Relaxed surfaces of Sr3Ni6Sb4As2 (Immm)

Miller indices refer to the conventional cell with roughly a = 4.3 Å, b = 10.8 Å, c = 13.1 Å. A slab's termination, or an adsorbate's site, needn't be the most stable one. Unless it was free, the lattice is the bulk crystal's, which may come from another functional.

A (130) slab (8 As, 24 Ni, 16 Sb and 12 Sr atoms), relaxed in RPBE:
60
Lattice="10.8275 0 0 2.644 10.4998 0 0 0 25.464" pbc="T T F"
Sb 8.763 1.247 8.17
Sb 3.35 8.194 8.17
Ni 10.814 2.635 8.442
Sb 10.186 5.072 8.397
Ni 7.913 6.167 8.363
Sb 7.406 8.639 8.397
Ni 5.196 9.843 8.442
Sr 5.369 1.535 8.646
As 6.07 4.731 8.552
Sr 2.8 4.832 8.646
Sr 10.835 8.445 8.59
As 1.998 1.558 8.747
Ni 8.148 3.623 8.966
Ni 5.503 7.016 8.966
Ni 0.073 0.057 9.259
Ni 8.334 0.551 10.599
Ni 2.569 7.948 10.599
Ni 5.223 4.071 10.769
As 3.35 2.611 11.062
Sb 11.649 6.163 11.098
Sb 8.821 9.791 11.098
Sr 8.121 6.33 11.32
Sr 10.883 2.776 11.404
Sb 7.424 2.88 11.37
Sb 4.605 6.496 11.37
Sr 5.349 9.875 11.404
As 12.786 9.966 11.534
Ni 5.267 1.611 11.955
Ni 2.849 4.714 11.955
Ni 10.905 8.499 12.109
Ni 2.726 2.124 13.355
Ni 10.782 5.91 13.509
Ni 8.364 9.012 13.509
As 0.844 0.658 13.93
Sr 8.281 0.748 14.06
Sb 9.025 4.128 14.094
Sr 5.509 4.294 14.144
Sb 6.207 7.744 14.094
Sr 2.748 7.848 14.06
Sb 4.809 0.833 14.366
Sb 1.982 4.46 14.366
As 10.28 8.012 14.402
Ni 8.407 6.553 14.695
Ni 11.061 2.676 14.865
Ni 5.296 10.073 14.865
Ni 0.086 0.067 16.206
Ni 8.128 3.607 16.498
Ni 5.483 7.001 16.498
As 11.632 9.066 16.717
Sr 10.831 5.792 16.818
Sr 8.261 9.089 16.818
Sr 2.795 2.179 16.874
As 7.56 5.892 16.912
Ni 8.434 0.781 17.022
Ni 2.817 7.988 17.022
Sb 6.225 1.984 17.067
Ni 5.718 4.456 17.101
Sb 3.444 5.552 17.067
Sb 10.281 2.43 17.294
Sb 4.867 9.376 17.294

A (130) slab with C added as an adsorbate (8 As, 1 C, 24 Ni, 16 Sb and 12 Sr atoms), relaxed in RPBE with the first 30 atoms held:
61
Lattice="10.8275 0 0 2.644 10.4998 0 0 0 25.464" pbc="T T F"
Sb 8.763 1.247 6.92
Sb 3.35 8.194 6.92
Sb 10.186 5.072 7.147
Ni 7.913 6.167 7.113
Sb 7.406 8.639 7.147
Ni 10.814 2.635 7.192
Ni 5.196 9.843 7.192
As 6.07 4.731 7.302
Sr 10.835 8.445 7.34
Sr 5.369 1.535 7.396
Sr 2.8 4.832 7.396
As 1.998 1.558 7.497
Ni 8.148 3.623 7.716
Ni 5.503 7.016 7.716
Ni 0.073 0.057 8.009
Ni 8.334 0.551 9.349
Ni 2.569 7.948 9.349
Ni 5.223 4.071 9.519
As 3.35 2.611 9.812
Sb 11.649 6.163 9.848
Sb 8.821 9.791 9.848
Sb 7.424 2.88 10.12
Sr 8.121 6.33 10.07
Sb 4.605 6.496 10.12
Sr 10.883 2.776 10.154
Sr 5.349 9.875 10.154
As 12.786 9.966 10.284
Ni 5.267 1.611 10.705
Ni 2.849 4.714 10.705
Ni 10.905 8.499 10.859
Ni 2.849 2.11 12.095
Ni 10.726 5.86 12.24
Ni 8.433 8.989 12.224
As 0.832 0.922 12.712
Sb 8.895 4.176 12.825
Sb 6.189 7.905 12.778
Sr 8.337 0.695 12.879
Sr 5.467 4.291 12.854
Sr 2.737 7.868 12.878
Sb 4.891 0.806 13.123
Sb 1.933 4.409 13.111
As 10.31 7.976 13.163
Ni 8.326 6.619 13.485
Ni 5.273 10.254 13.56
Ni 10.797 2.815 13.836
Ni 0.276 0.101 14.952
Ni 5.819 6.798 15.005
Ni 8.294 3.312 15.247
Sr 2.886 2.186 15.619
As 7.763 5.627 15.605
Sr 10.925 5.786 15.617
Sr 8.329 9.008 15.613
Sb 3.634 5.672 15.71
C 12.364 9.653 15.72
Ni 5.838 4.346 15.814
Sb 6.287 1.863 15.866
Sb 4.964 9.154 15.857
Ni 8.602 0.584 15.993
Ni 2.594 8.18 15.979
Sb 10.415 2.362 16.31
As 11.24 8.772 17.031

A (130) slab with C added as an adsorbate (8 As, 1 C, 24 Ni, 16 Sb and 12 Sr atoms), relaxed in RPBE with the first 30 atoms held:
61
Lattice="10.8275 0 0 2.644 10.4998 0 0 0 25.464" pbc="T T F"
Sb 8.763 1.247 6.92
Sb 3.35 8.194 6.92
Sb 10.186 5.072 7.147
Ni 7.913 6.167 7.113
Sb 7.406 8.639 7.147
Ni 10.814 2.635 7.192
Ni 5.196 9.843 7.192
As 6.07 4.731 7.302
Sr 10.835 8.445 7.34
Sr 5.369 1.535 7.396
Sr 2.8 4.832 7.396
As 1.998 1.558 7.497
Ni 8.148 3.623 7.716
Ni 5.503 7.016 7.716
Ni 0.073 0.057 8.009
Ni 8.334 0.551 9.349
Ni 2.569 7.948 9.349
Ni 5.223 4.071 9.519
As 3.35 2.611 9.812
Sb 11.649 6.163 9.848
Sb 8.821 9.791 9.848
Sb 7.424 2.88 10.12
Sr 8.121 6.33 10.07
Sb 4.605 6.496 10.12
Sr 10.883 2.776 10.154
Sr 5.349 9.875 10.154
As 12.786 9.966 10.284
Ni 5.267 1.611 10.705
Ni 2.849 4.714 10.705
Ni 10.905 8.499 10.859
Ni 2.812 2.097 12.085
Ni 10.807 5.923 12.242
Ni 8.402 9.015 12.253
As 0.801 0.895 12.669
Sr 8.27 0.735 12.774
Sb 9.01 4.212 12.822
Sr 2.761 7.792 12.774
Sr 5.475 4.308 12.873
Sb 6.204 7.851 12.865
Sb 4.833 0.826 13.131
Sb 1.866 4.314 13.15
As 10.315 8.029 13.152
Ni 8.391 6.616 13.455
Ni 5.24 10.206 13.546
Ni 10.561 2.53 14.206
Ni 2.902 10.452 14.929
Ni 8.224 3.599 15.226
Ni 5.539 6.891 15.183
Sr 10.893 5.865 15.545
As 11.694 9.072 15.46
As 7.607 5.863 15.633
Sr 8.35 9.1 15.585
Sb 6.325 1.923 15.735
Sr 2.635 2.133 15.691
Ni 2.88 7.929 15.705
Ni 8.856 0.965 15.781
C 10.652 1.515 15.771
Ni 5.791 4.378 15.806
Sb 3.5 5.478 15.783
Sb 4.996 9.265 15.952
Sb 9.895 3 17.111

A (130) slab (8 As, 24 Ni, 16 Sb and 12 Sr atoms), relaxed in RPBE with the first 30 atoms held:
60
Lattice="10.8275 0 0 2.644 10.4998 0 0 0 25.464" pbc="T T F"
Sb 8.763 1.247 6.92
Sb 3.35 8.194 6.92
Sb 10.186 5.072 7.147
Ni 7.913 6.167 7.113
Sb 7.406 8.639 7.147
Ni 10.814 2.635 7.192
Ni 5.196 9.843 7.192
As 6.07 4.731 7.302
Sr 10.835 8.445 7.34
Sr 5.369 1.535 7.396
Sr 2.8 4.832 7.396
As 1.998 1.558 7.497
Ni 8.148 3.623 7.716
Ni 5.503 7.016 7.716
Ni 0.073 0.057 8.009
Ni 8.334 0.551 9.349
Ni 2.569 7.948 9.349
Ni 5.223 4.071 9.519
As 3.35 2.611 9.812
Sb 11.649 6.163 9.848
Sb 8.821 9.791 9.848
Sb 7.424 2.88 10.12
Sr 8.121 6.33 10.07
Sb 4.605 6.496 10.12
Sr 10.883 2.776 10.154
Sr 5.349 9.875 10.154
As 12.786 9.966 10.284
Ni 5.267 1.611 10.705
Ni 2.849 4.714 10.705
Ni 10.905 8.499 10.859
Ni 2.81 2.082 12.084
Ni 10.775 5.883 12.247
Ni 8.404 9.003 12.25
Sr 8.294 0.731 12.802
As 0.816 0.856 12.753
Sb 8.931 4.196 12.818
Sr 2.75 7.833 12.804
Sb 6.19 7.834 12.847
Sr 5.469 4.298 12.879
Sb 4.853 0.815 13.118
Sb 1.917 4.36 13.11
As 10.306 7.989 13.155
Ni 8.364 6.619 13.461
Ni 5.266 10.192 13.567
Ni 10.772 2.741 13.842
Ni 0.136 0.053 14.976
Ni 8.264 3.461 15.238
Ni 5.603 6.904 15.204
As 11.684 9.018 15.473
Sr 2.817 2.156 15.623
Sr 10.88 5.732 15.573
As 7.662 5.777 15.643
Sr 8.318 9.055 15.581
Ni 8.484 0.728 15.779
Sb 6.27 1.921 15.823
Ni 5.811 4.382 15.832
Sb 3.536 5.504 15.797
Ni 2.869 7.935 15.753
Sb 4.935 9.305 15.947
Sb 10.333 2.312 16.304
